Relaxed structures from a DFT study of ZrCl4 adsorbed on TiN(111), with a full layer of O in the places of the next N, and H on one O in three

They can include metastable forms and reference structures, such as a clean host or a free molecule. Learned potentials proposed many of the starting structures, and made any amorphous part.

A slab (Cl4H4N36O24Ti48Zr), relaxed in r2SCAN+rVV10 with the first 48 atoms held:
117
Lattice="10.3475 0 0 -5.1737 8.9612 0 0 0 31" pbc="T T F"
O 1.725 0 5
O 6.898 0 5
O -0.862 1.494 5
O 4.311 1.494 5
O 1.725 2.987 5
O 6.898 2.987 5
O -0.862 4.481 5
O 4.311 4.481 5
O -3.449 5.974 5
O 1.725 5.974 5
O -0.862 7.468 5
O 4.311 7.468 5
Ti 3.449 0 5.95
Ti 8.623 0 5.95
Ti 0.862 1.494 5.95
Ti 6.036 1.494 5.95
Ti -1.725 2.987 5.95
Ti 3.449 2.987 5.95
Ti 0.862 4.481 5.95
Ti 6.036 4.481 5.95
Ti -1.725 5.974 5.95
Ti 3.449 5.974 5.95
Ti -4.311 7.468 5.95
Ti 0.862 7.468 5.95
N 0 0 7.17
N 5.174 0 7.17
N 2.587 1.494 7.17
N 7.761 1.494 7.17
N 0 2.987 7.17
N 5.174 2.987 7.17
N -2.587 4.481 7.17
N 2.587 4.481 7.17
N 0 5.974 7.17
N 5.174 5.974 7.17
N -2.587 7.468 7.17
N 2.587 7.468 7.17
Ti 1.725 0 8.389
Ti 6.898 0 8.389
Ti -0.862 1.494 8.389
Ti 4.311 1.494 8.389
Ti 1.725 2.987 8.389
Ti 6.898 2.987 8.389
Ti -0.862 4.481 8.389
Ti 4.311 4.481 8.389
Ti -3.449 5.974 8.389
Ti 1.725 5.974 8.389
Ti -0.862 7.468 8.389
Ti 4.311 7.468 8.389
N 0.859 1.495 9.618
N 6.033 1.5 9.616
N -1.722 2.99 9.616
N 3.452 2.985 9.614
N 0.864 4.476 9.614
N 6.033 4.48 9.615
N -1.724 5.978 9.615
N 3.45 5.979 9.618
N -4.309 7.466 9.617
N 0.868 7.468 9.615
N -1.728 8.956 9.613
N 3.446 8.96 9.613
Ti 5.174 0 10.831
Ti 2.587 1.491 10.833
Ti 7.76 1.492 10.834
Ti 0 2.991 10.846
Ti 2.599 4.48 10.846
Ti 7.754 4.488 10.844
Ti 0 5.969 10.832
Ti 5.173 5.973 10.835
Ti 5.17 8.951 10.845
Ti 5.171 3 10.862
Ti -2.591 7.466 10.858
Ti 2.593 7.468 10.858
N -0.86 1.502 12.07
N 4.315 1.501 12.068
N 1.711 2.987 12.069
N 6.888 2.985 12.063
N -0.853 4.468 12.07
N 4.319 4.473 12.071
N -3.448 5.982 12.069
N 1.725 5.981 12.061
N -0.875 7.468 12.066
N 4.302 7.469 12.072
N -3.439 8.955 12.062
N 1.732 8.953 12.069
Ti 6.074 4.51 13.233
Ti 3.455 5.926 13.221
Ti 5.998 7.493 13.227
Ti 3.485 0.064 13.274
Ti 8.655 0.07 13.278
Ti 0.898 1.426 13.257
Ti 6.066 1.433 13.261
Ti 3.377 2.987 13.26
Ti 8.543 2.997 13.261
Ti 0.907 4.55 13.271
Ti -1.685 5.913 13.252
Ti 0.792 7.474 13.256
O 10.341 0 14.24
O 2.59 4.47 14.247
O 7.756 4.478 14.245
O 2.584 1.492 14.255
O 7.758 1.495 14.255
O -0.001 5.972 14.252
O -0.003 8.957 14.254
O -0.002 2.985 14.387
O 5.172 2.978 14.361
O -2.576 7.474 14.361
O 2.571 7.471 14.36
O 5.173 5.993 14.49
H 5.174 3.04 15.349
H -2.551 7.316 15.338
H 2.54 7.304 15.335
H -0.003 2.976 15.353
Zr 5.174 6.068 16.534
Cl -2.771 6.075 17.003
Cl 2.773 6.08 17.005
Cl 5.174 3.748 17.281
Cl 5.176 8.327 17.275

A slab (Cl4H4N36O24Ti48Zr), relaxed in r2SCAN+rVV10 with the first 48 atoms held:
117
Lattice="10.3475 0 0 -5.1737 8.9612 0 0 0 31" pbc="T T F"
O 1.725 0 5
O 6.898 0 5
O -0.862 1.494 5
O 4.311 1.494 5
O 1.725 2.987 5
O 6.898 2.987 5
O -0.862 4.481 5
O 4.311 4.481 5
O -3.449 5.974 5
O 1.725 5.974 5
O -0.862 7.468 5
O 4.311 7.468 5
Ti 3.449 0 5.95
Ti 8.623 0 5.95
Ti 0.862 1.494 5.95
Ti 6.036 1.494 5.95
Ti -1.725 2.987 5.95
Ti 3.449 2.987 5.95
Ti 0.862 4.481 5.95
Ti 6.036 4.481 5.95
Ti -1.725 5.974 5.95
Ti 3.449 5.974 5.95
Ti -4.311 7.468 5.95
Ti 0.862 7.468 5.95
N 0 0 7.17
N 5.174 0 7.17
N 2.587 1.494 7.17
N 7.761 1.494 7.17
N 0 2.987 7.17
N 5.174 2.987 7.17
N -2.587 4.481 7.17
N 2.587 4.481 7.17
N 0 5.974 7.17
N 5.174 5.974 7.17
N -2.587 7.468 7.17
N 2.587 7.468 7.17
Ti 1.725 0 8.389
Ti 6.898 0 8.389
Ti -0.862 1.494 8.389
Ti 4.311 1.494 8.389
Ti 1.725 2.987 8.389
Ti 6.898 2.987 8.389
Ti -0.862 4.481 8.389
Ti 4.311 4.481 8.389
Ti -3.449 5.974 8.389
Ti 1.725 5.974 8.389
Ti -0.862 7.468 8.389
Ti 4.311 7.468 8.389
N 0.858 1.494 9.617
N 6.034 1.502 9.615
N -1.722 2.992 9.616
N 3.453 2.989 9.613
N 0.865 4.477 9.615
N 6.032 4.482 9.617
N -1.727 5.978 9.614
N 3.452 5.978 9.619
N -4.309 7.465 9.619
N 0.87 7.467 9.614
N -1.73 8.956 9.613
N 3.448 8.957 9.612
Ti 5.174 0 10.822
Ti 2.587 1.499 10.823
Ti 7.764 1.488 10.825
Ti 0.002 2.991 10.85
Ti 2.598 4.484 10.848
Ti 7.754 4.485 10.846
Ti -0.007 5.969 10.824
Ti 5.173 5.974 10.846
Ti 5.173 8.95 10.845
Ti 5.173 3 10.867
Ti -2.593 7.465 10.864
Ti 2.595 7.467 10.864
N -0.858 1.505 12.065
N 4.315 1.502 12.059
N 1.71 2.986 12.067
N 6.887 2.988 12.067
N -0.853 4.468 12.068
N 4.32 4.477 12.079
N -3.45 5.981 12.077
N 1.73 5.982 12.066
N -0.873 7.468 12.059
N 4.303 7.464 12.078
N -3.444 8.951 12.067
N 1.73 8.953 12.059
Ti 8.664 0.067 13.25
Ti 6.08 1.424 13.248
Ti 3.371 2.99 13.242
Ti -1.686 5.907 13.243
Ti 0.781 7.469 13.248
Ti 3.488 0.074 13.256
Ti 0.902 1.42 13.254
Ti 8.538 2.995 13.256
Ti 6.062 4.54 13.265
Ti 0.908 4.554 13.262
Ti 3.488 5.92 13.261
Ti 5.973 7.466 13.262
O -0.002 0.004 14.26
O 2.588 1.493 14.256
O 7.761 1.487 14.254
O 5.18 2.957 14.328
O -2.584 4.476 14.259
O 2.581 4.475 14.259
O -0.005 5.974 14.254
O -2.568 7.486 14.329
O 2.558 7.472 14.328
O -0.002 8.959 14.25
O -0.002 2.985 14.38
O 5.174 5.973 14.545
H -0.003 2.978 15.344
H 5.045 3.003 15.3
H -2.545 7.342 15.3
H 2.665 7.559 15.301
Zr 5.174 5.97 16.839
Cl 4.209 3.783 16.952
Cl -2.797 6.227 16.951
Cl 3.761 7.899 16.952
Cl 5.175 5.972 19.201

A slab (Cl4H4N36O24Ti48Zr), relaxed in rev-vdW-DF2 with the first 48 atoms held:
117
Lattice="10.362 0 0 -5.181 8.9737 0 0 0 31.0434" pbc="T T F"
O 1.727 0 5.007
O 6.908 0 5.007
O -0.863 1.496 5.007
O 4.317 1.496 5.007
O 1.727 2.991 5.007
O 6.908 2.991 5.007
O -0.863 4.487 5.007
O 4.317 4.487 5.007
O -3.454 5.982 5.007
O 1.727 5.982 5.007
O -0.863 7.479 5.007
O 4.317 7.479 5.007
Ti 3.454 0 5.958
Ti 8.635 0 5.958
Ti 0.863 1.496 5.958
Ti 6.045 1.496 5.958
Ti -1.727 2.991 5.958
Ti 3.454 2.991 5.958
Ti 0.863 4.487 5.958
Ti 6.045 4.487 5.958
Ti -1.727 5.982 5.958
Ti 3.454 5.982 5.958
Ti -4.317 7.479 5.958
Ti 0.863 7.479 5.958
N 0 0 7.18
N 5.181 0 7.18
N 2.591 1.496 7.18
N 7.772 1.496 7.18
N 0 2.991 7.18
N 5.181 2.991 7.18
N -2.591 4.487 7.18
N 2.591 4.487 7.18
N 0 5.982 7.18
N 5.181 5.982 7.18
N -2.591 7.479 7.18
N 2.591 7.479 7.18
Ti 1.727 0 8.401
Ti 6.908 0 8.401
Ti -0.863 1.496 8.401
Ti 4.317 1.496 8.401
Ti 1.727 2.991 8.401
Ti 6.908 2.991 8.401
Ti -0.863 4.487 8.401
Ti 4.317 4.487 8.401
Ti -3.454 5.982 8.401
Ti 1.727 5.982 8.401
Ti -0.863 7.479 8.401
Ti 4.317 7.479 8.401
N 0.861 1.497 9.631
N 6.042 1.503 9.63
N -1.724 2.994 9.63
N 3.457 2.989 9.627
N 0.866 4.482 9.628
N 6.041 4.486 9.628
N -1.727 5.987 9.628
N 3.455 5.987 9.631
N -4.315 7.477 9.63
N 0.87 7.479 9.628
N -1.73 8.969 9.627
N 3.451 8.973 9.627
Ti 5.181 0.001 10.847
Ti 2.591 1.494 10.849
Ti 0.001 5.978 10.846
Ti 7.771 1.495 10.851
Ti 0.001 2.994 10.861
Ti 5.178 3.003 10.876
Ti 2.602 4.486 10.859
Ti 7.765 4.494 10.857
Ti 5.18 5.982 10.852
Ti -2.594 7.476 10.873
Ti 2.597 7.479 10.873
Ti 5.177 8.964 10.859
N -0.861 1.503 12.085
N 4.321 1.503 12.083
N 1.714 2.991 12.084
N 6.897 2.99 12.079
N -0.854 4.473 12.083
N 4.324 4.48 12.085
N -3.453 5.99 12.082
N 1.729 5.99 12.075
N -0.875 7.479 12.08
N 4.308 7.48 12.087
N -3.444 8.967 12.077
N 1.734 8.966 12.085
Ti 3.459 5.935 13.238
Ti 6.007 7.503 13.245
Ti 3.49 0.063 13.293
Ti 8.667 0.067 13.295
Ti 0.898 1.429 13.274
Ti 6.074 1.436 13.28
Ti 3.384 2.991 13.277
Ti 8.557 3.001 13.279
Ti 6.083 4.516 13.251
Ti 0.908 4.555 13.287
Ti -1.688 5.923 13.264
Ti 0.794 7.484 13.273
O 2.587 1.494 14.282
O 7.769 1.497 14.283
O 2.593 4.478 14.274
O 7.767 4.486 14.272
O 0 5.98 14.277
O -0.003 8.969 14.282
O 5.176 8.972 14.27
O -0.001 2.989 14.414
O 5.18 2.985 14.389
O -2.579 7.482 14.385
O 2.574 7.478 14.385
O 5.179 6.003 14.515
H -0.002 2.981 15.39
H 5.181 3.05 15.389
H -2.556 7.312 15.372
H 2.542 7.3 15.371
Zr 5.176 6.08 16.566
Cl -2.776 6.093 17.037
Cl 2.768 6.086 17.038
Cl 5.18 3.759 17.327
Cl 5.172 8.334 17.332

A slab (Cl4H4N36O24Ti48Zr), relaxed in vdW-DF2 with the first 48 atoms held:
117
Lattice="10.6041 0 0 -5.3021 9.1834 0 0 0 31.7688" pbc="T T F"
O 1.768 0 5.124
O 7.069 0 5.124
O -0.883 1.531 5.124
O 4.418 1.531 5.124
O 1.768 3.061 5.124
O 7.069 3.061 5.124
O -0.883 4.592 5.124
O 4.418 4.592 5.124
O -3.535 6.122 5.124
O 1.768 6.122 5.124
O -0.883 7.653 5.124
O 4.418 7.653 5.124
Ti 3.534 0 6.098
Ti 8.837 0 6.098
Ti 0.883 1.531 6.098
Ti 6.186 1.531 6.098
Ti -1.768 3.061 6.098
Ti 3.534 3.061 6.098
Ti 0.883 4.592 6.098
Ti 6.186 4.592 6.098
Ti -1.768 6.122 6.098
Ti 3.534 6.122 6.098
Ti -4.418 7.653 6.098
Ti 0.883 7.653 6.098
N 0 0 7.348
N 5.302 0 7.348
N 2.651 1.531 7.348
N 7.953 1.531 7.348
N 0 3.061 7.348
N 5.302 3.061 7.348
N -2.651 4.592 7.348
N 2.651 4.592 7.348
N 0 6.122 7.348
N 5.302 6.122 7.348
N -2.651 7.653 7.348
N 2.651 7.653 7.348
Ti 1.768 0 8.597
Ti 7.069 0 8.597
Ti -0.883 1.531 8.597
Ti 4.418 1.531 8.597
Ti 1.768 3.061 8.597
Ti 7.069 3.061 8.597
Ti -0.883 4.592 8.597
Ti 4.418 4.592 8.597
Ti -3.535 6.122 8.597
Ti 1.768 6.122 8.597
Ti -0.883 7.653 8.597
Ti 4.418 7.653 8.597
N 0.88 1.532 9.855
N 6.183 1.538 9.852
N -1.764 3.065 9.854
N 3.539 3.059 9.851
N 0.886 4.587 9.852
N 6.182 4.591 9.852
N -1.767 6.127 9.851
N 3.536 6.128 9.855
N -4.415 7.651 9.854
N 0.891 7.654 9.851
N -1.771 9.177 9.85
N 3.531 9.182 9.85
Ti 5.302 0 11.089
Ti 2.652 1.53 11.091
Ti 7.954 1.528 11.093
Ti 0.001 3.066 11.118
Ti 5.3 3.076 11.137
Ti 2.665 4.591 11.108
Ti 7.944 4.601 11.106
Ti -0.001 6.117 11.089
Ti 5.302 6.122 11.094
Ti -2.655 7.652 11.134
Ti 2.659 7.654 11.134
Ti 5.296 9.17 11.108
N -0.882 1.538 12.366
N 4.421 1.538 12.362
N 1.755 3.06 12.366
N 7.06 3.061 12.36
N -0.874 4.58 12.365
N 4.427 4.588 12.37
N -3.537 6.13 12.367
N 1.769 6.128 12.357
N -0.894 7.654 12.359
N 4.411 7.652 12.371
N -3.527 9.177 12.359
N 1.775 9.177 12.364
Ti 3.578 0.075 13.603
Ti 8.875 0.084 13.612
Ti 0.923 1.452 13.588
Ti 6.22 1.462 13.587
Ti 3.45 3.06 13.591
Ti 8.745 3.075 13.593
Ti 6.225 4.634 13.565
Ti 0.938 4.673 13.604
Ti -1.719 6.052 13.58
Ti 3.552 6.071 13.551
Ti 0.802 7.662 13.582
Ti 6.136 7.672 13.558
O 10.596 0.002 14.576
O 2.648 1.528 14.59
O 7.95 1.534 14.59
O -2.652 4.593 14.579
O 2.654 4.578 14.58
O 0.002 6.121 14.584
O -0.003 9.18 14.588
O 5.3 3.049 14.7
O -0.001 3.061 14.728
O -2.634 7.662 14.696
O 2.631 7.662 14.697
O 5.3 6.141 14.856
H -0.002 3.055 15.701
H 5.302 3.086 15.69
H -2.605 7.535 15.677
H 2.592 7.525 15.676
Zr 5.297 6.202 16.96
Cl -2.861 6.219 17.423
Cl 2.849 6.202 17.42
Cl 5.304 3.843 17.723
Cl 5.286 8.509 17.7
